Relaxed crystal structures

Ag2Te3 (Fdd2), relaxed in r2SCAN+rVV10:
{"group": "Fdd2", "cell": {"a": 11.298, "b": 21.373, "c": 4.371}, "sites": [["Ag", "16b", 0.0769, 0.2275, 0], ["Te", "8a", 0, 0, 0.2751], ["Te", "16b", 0.0129, 0.3617, 0.9111]]}

Ag2Br3 (R-3c), relaxed in r2SCAN+rVV10:
{"group": "R-3c", "cell": {"a": 6.868, "c": 18.908}, "sites": [["Ag", "12c", 0, 0, 0.162], ["Br", "18e", 0.3262, 0, 0.25]]}

Ag2Zn3 (C2/m), relaxed in r2SCAN+rVV10:
{"group": "C2/m", "cell": {"a": 9.765, "b": 3.048, "c": 6.978, "beta": 133.88}, "sites": [["Ag", "4i", 0.1941, 0, 0.7815], ["Zn", "2a", 0, 0, 0], ["Zn", "4i", 0.4002, 0, 0.6153]]}

K3Ag2 (C2/c), relaxed in r2SCAN+rVV10:
{"group": "C2/c", "cell": {"a": 9.333, "b": 9.079, "c": 9.206, "beta": 110.14}, "sites": [["K", "4e", 0, 0.1717, 0.25], ["K", "8f", 0.2054, 0.4564, 0.9736], ["Ag", "8f", 0.0933, 0.2111, 0.6613]]}

K3Ag2 (C2/c), relaxed in revTPSS:
{"group": "C2/c", "cell": {"a": 9.445, "b": 9.3, "c": 9.303, "beta": 110.19}, "sites": [["K", "4e", 0, 0.1731, 0.25], ["K", "8f", 0.2041, 0.4544, 0.9715], ["Ag", "8f", 0.0914, 0.2072, 0.6617]]}

Pt3Ag2 (R-3m), relaxed in r2SCAN+rVV10:
{"group": "R-3m", "cell": {"a": 2.764, "c": 35.479}, "sites": [["Pt", "3a", 0, 0, 0], ["Pt", "6c", 0, 0, 0.1998], ["Ag", "6c", 0, 0, 0.4003]]}

Li3Ag2 (P4/mmm), relaxed in r2SCAN+rVV10:
{"group": "P4/mmm", "cell": {"a": 3.164, "c": 16.118}, "sites": [["Li", "1a", 0, 0, 0], ["Li", "1d", 0.5, 0.5, 0.5], ["Li", "2g", 0, 0, 0.1895], ["Li", "2g", 0, 0, 0.3791], ["Ag", "2h", 0.5, 0.5, 0.0946], ["Ag", "2h", 0.5, 0.5, 0.2838]]}

Ag2Cl3 (R-3c), relaxed in r2SCAN+rVV10:
{"group": "R-3c", "cell": {"a": 6.54, "c": 18.154}, "sites": [["Ag", "12c", 0, 0, 0.1594], ["Cl", "18e", 0.3231, 0, 0.25]]}

Sr3Ag2 (R-3), relaxed in r2SCAN+rVV10:
{"group": "R-3", "cell": {"a": 9.888, "c": 18.562}, "sites": [["Sr", "3a", 0, 0, 0], ["Sr", "6c", 0, 0, 0.2059], ["Sr", "18f", 0.0165, 0.2582, 0.5943], ["Ag", "18f", 0.0251, 0.6017, 0.5622]]}

Ba3Ag2 (R-3), relaxed in r2SCAN+rVV10:
{"group": "R-3", "cell": {"a": 10.35, "c": 19.286}, "sites": [["Ba", "3a", 0, 0, 0], ["Ba", "6c", 0, 0, 0.2052], ["Ba", "18f", 0.0177, 0.2581, 0.5939], ["Ag", "18f", 0.0257, 0.599, 0.5616]]}

Li3Ag2 (Cmcm), relaxed in r2SCAN+rVV10:
{"group": "Cmcm", "cell": {"a": 14.174, "b": 4.854, "c": 4.646}, "sites": [["Li", "4c", 0, 0.1753, 0.25], ["Li", "8g", 0.1961, 0.1797, 0.25], ["Ag", "8g", 0.1012, 0.6729, 0.25]]}
